Computed properties of Cu2SnCl6 (R3)

The starting structure is a guess, made by putting other elements into another crystal's structure, and relaxing or resizing it with learned potentials.

Method
r2SCAN+D3(BJ): meta-GGA DFT (our DFT code), gave the structure
HSE06+D3(BJ): hybrid DFT (our DFT code), relaxed for itself
rVV10: plane-wave DFT (our DFT code), relaxed for itself
r2SCAN+D3(BJ)-ATM+SOC: meta-GGA DFT (our DFT code), relaxed for itself

Computing times, on virtual CPUs of a shared AMD EPYC server
Method | k-points | One run
r2SCAN+D3(BJ) (our DFT code) | 5×5×5 | 73 s on 1 CPU
r2SCAN+D3(BJ) (VASP) | 5×5×5 | not given
rVV10 (our DFT code) | 5×5×5 | 66 s on 1 CPU
r2SCAN+D3(BJ)-ATM+SOC (our DFT code) | 5×5×5 | 2 min on 1 CPU
TASK (VASP) | 5×5×5 | not given
RS-DDH (VASP) | 3×3×3 | not given
HSE06+D3(BJ) (our DFT code) | 3×3×3 | 76 s on 1 CPU
One run is the wall time to compute the 9-atom cell from scratch, at fixed geometry with those k-points, plus any analysis of its bands, orbitals and charges, which differs between methods. One run of RS-DDH (VASP) leaves out the run for its permittivity. Semilocal runs correct the energies, forces and stresses of HSE06+D3(BJ) (our DFT code) for a coarse k-mesh, and a single run's time leaves them out.

HSE06+D3(BJ) (our DFT code): In tests on layered crystals, this functional made a layer's own lattice about 1% too small, and put the layers about 3% too close. The HSE06+D3(BJ) k-mesh is coarse, which can put its gap about 0.05 eV off.

Properties
Property | r2SCAN+D3(BJ) | HSE06+D3(BJ) | rVV10 | r2SCAN+D3(BJ)-ATM+SOC
Band gap (eV) | 1.01 | 2.41 | 0.35 | 0.93
Formation energy (eV/atom) | −0.931 | −0.887 | −0.886 | −0.935
Volume per atom (Å³) | 22.86 | 22.49 | 23.55 | 23.07
Bulk modulus (GPa) | n/a | 22 | 21 | n/a
Harmonic-mean electron mass (m_e) | 0.506 | 0.556 | 0.295 | 0.507
Harmonic-mean hole mass (m_e) | 3.61 | 3.35 | 3.23 | 3.12

In r2SCAN+D3(BJ) the gap is nearly direct; the valence edge is mainly Cu d and Cl p; the conduction edge is mainly Cl p and Sn s. TASK in the program VASP disagrees on the harmonic-mean electron mass, giving 0.729 m_e.

Stability
At 0 K, r2SCAN+D3(BJ) finds no imaginary vibration at the zone centre.

Structure
The crystal is trigonal, R3 (No. 146, hexagonal axes), with a = 6.354 Å, c = 17.655 Å. Its sites are Cl 9b (0.3116, 0.3195, 0.3190), 9b (0.0089, 0.3541, 0.1493); Cu 3a (0, 0, 0.9933), 3a (0, 0, 0.1443); Sn 3a (0, 0, 0.4017). Sn has 6 Cl at 2.48 Å.